Relaxed structures from a DFT study of one Fe atom on free-standing monolayer 1H-WSe2 with one Se vacancy in the upper face

They can include metastable forms and reference structures, such as a clean host or a free molecule. Learned potentials proposed many of the starting structures, and made any amorphous part.

A slab (FeSe53W27), relaxed in r2SCAN+rVV10:
81
Lattice="14.8463 8.5715 0 -14.8463 8.5715 0 0 0 17" pbc="T T F"
Fe -1.67 0.975 6.222
Se -14.643 8.467 7.041
Se 1.701 2.889 7.302
Se -1.674 3.01 7.258
Se 11.412 8.533 7.258
Se -1.641 14.244 7.303
Se -4.975 2.884 7.395
Se 4.971 2.872 7.411
Se -9.897 5.725 7.418
Se -6.608 5.733 7.448
Se -3.321 5.744 7.42
Se 3.316 5.742 7.418
Se 6.594 5.728 7.43
Se 0.017 5.774 7.379
Se -11.518 8.606 7.369
Se -8.244 8.58 7.436
Se -4.957 8.579 7.449
Se -1.653 8.586 7.431
Se 1.661 8.597 7.436
Se 4.947 8.593 7.449
Se 8.221 8.593 7.42
Se -6.605 11.423 7.435
Se -3.304 11.418 7.419
Se 0.008 11.419 7.413
Se 3.303 11.438 7.436
Se 6.587 11.445 7.448
Se -4.983 14.257 7.377
Se 1.642 14.262 7.372
W -1.448 0.842 8.85
W 1.528 0.982 8.909
W -0.079 15.35 8.911
W -3.317 3.799 9.049
W 0.046 3.809 8.973
W -11.582 6.699 9.033
W 9.908 9.561 9.049
W -3.268 15.216 8.972
W -6.595 3.819 9.099
W 3.296 3.807 9.051
W 6.598 3.822 9.095
W -8.268 6.682 9.105
W -4.949 6.675 9.112
W -1.645 6.663 9.075
W 1.653 6.678 9.08
W 4.951 6.68 9.103
W 8.263 6.681 9.074
W -9.908 9.547 9.075
W -6.607 9.53 9.113
W -3.3 9.532 9.103
W -0.001 9.535 9.096
W 3.299 9.546 9.114
W 6.601 9.538 9.111
W -4.947 12.39 9.08
W -1.639 12.403 9.052
W 1.634 12.396 9.076
W 4.935 12.407 9.105
Se -1.558 2.708 10.571
Se -11.7 8.62 10.65
Se 11.73 8.581 10.573
Se 1.589 2.787 10.662
Se -4.917 2.85 10.745
Se 4.926 2.868 10.746
Se -3.275 5.681 10.745
Se 0.004 5.664 10.708
Se 3.287 5.696 10.744
Se -9.958 5.761 10.747
Se 9.952 5.753 10.707
Se 8.299 8.584 10.745
Se -3.28 11.465 10.744
Se -0.011 11.46 10.747
Se -1.61 14.392 10.663
Se 1.54 14.413 10.651
Se -6.609 5.723 10.77
Se 6.617 5.732 10.756
Se -8.286 8.588 10.769
Se -4.948 8.581 10.778
Se -1.646 8.563 10.757
Se 1.644 8.573 10.764
Se 4.951 8.583 10.778
Se -6.593 11.45 10.763
Se 3.276 11.471 10.77
Se 6.596 11.451 10.77

A slab (FeSe53W27), relaxed in r2SCAN+rVV10:
81
Lattice="14.8463 8.5715 0 -14.8463 8.5715 0 0 0 17" pbc="T T F"
Se -0.266 0.225 6.606
Se 1.94 13.834 6.555
Se -11.419 8.651 6.765
Se 1.624 2.977 6.868
Se 5.105 14.178 6.919
Se -1.752 2.891 7.021
Se 4.955 2.891 7.008
Se -8.207 8.553 7.017
Se 11.453 8.597 7.038
Se 3.368 11.284 7.031
Se -0.05 11.359 7.006
Se -1.699 14.294 6.971
Fe 1.48 15.966 7.022
Se -6.562 5.684 7.086
Se -3.325 5.711 7.095
Se -0.04 5.74 7.051
Se 3.288 5.731 7.065
Se 6.578 5.711 7.088
Se 9.837 5.7 7.053
Se 1.635 8.545 7.082
Se 4.954 8.528 7.105
Se -4.952 8.555 7.085
Se -1.682 8.551 7.08
Se 8.223 8.556 7.106
Se -6.611 11.418 7.069
Se -3.328 11.417 7.063
Se 6.631 11.364 7.088
Se 9.868 11.42 7.1
W 1.508 1.023 8.361
W 3.393 15.135 8.432
W -0.032 3.777 8.644
W -9.912 9.522 8.615
W 13.232 9.474 8.601
W 1.649 12.3 8.587
W -0.276 15.526 8.568
W 3.25 3.773 8.661
W -8.258 6.643 8.69
W 1.622 6.64 8.735
W 11.507 6.662 8.682
W -6.616 9.508 8.729
W -3.315 9.521 8.746
W -0.027 9.51 8.728
W -8.274 12.364 8.726
W -4.969 12.382 8.732
W -1.646 12.409 8.672
W 4.957 12.355 8.688
W -3.332 3.802 8.756
W 4.928 6.635 8.765
W 8.226 6.648 8.76
W -4.954 6.662 8.767
W -1.673 6.653 8.752
W 3.296 9.474 8.757
W 6.586 9.488 8.781
W 9.872 9.522 8.764
W 8.239 12.362 8.768
Se 1.539 14.403 10.014
Se -11.73 8.515 10.054
Se -1.61 2.747 10.333
Se 1.564 2.693 10.255
Se -8.332 8.561 10.342
Se 11.634 8.558 10.348
Se -9.965 11.366 10.335
Se 0.013 11.472 10.332
Se 3.257 11.452 10.346
Se 4.879 14.294 10.31
Se -0.019 5.639 10.376
Se 3.252 5.635 10.387
Se -6.638 5.72 10.409
Se -3.305 5.697 10.436
Se 6.576 5.672 10.422
Se 1.614 8.547 10.409
Se 4.924 8.535 10.445
Se 8.247 8.545 10.444
Se -4.973 8.58 10.419
Se -1.663 8.57 10.413
Se -6.622 11.413 10.394
Se 6.562 11.423 10.416
Se 9.887 11.417 10.443
Se -3.277 11.462 10.374
Se -4.945 14.283 10.399
Se -1.646 14.367 10.351
